Relaxed structures from a DFT study of a free-standing 0.76 nm thick (10-10) film of TaN (P-6m2); 6 atomic layers, unlike faces with the top one Ta-terminated

They can include metastable forms, forms that only their symmetry keeps from distorting, and reference structures, such as a clean host or a free molecule. Many lattices were held, and may come from another functional.

A film (3 N and 3 Ta atoms), relaxed in PBEsol:
6
Lattice="2.8862 0 0 0 2.9372 0 0 0 20.9" pbc="T T F"
N 1.443 1.469 7.678
Ta 0 0 8.26
N 1.443 0 10.01
Ta 0 1.469 10.852
N 1.443 1.469 12.526
Ta 0 0 13.374

A film (3 N and 3 Ta atoms), relaxed in r2SCAN:
6
Lattice="2.8862 0 0 0 2.9372 0 0 0 20.9" pbc="T T F"
N 1.443 1.469 7.648
Ta 0 0 8.245
N 1.443 0 10.007
Ta 0 1.469 10.857
N 1.443 1.469 12.543
Ta 0 0 13.401
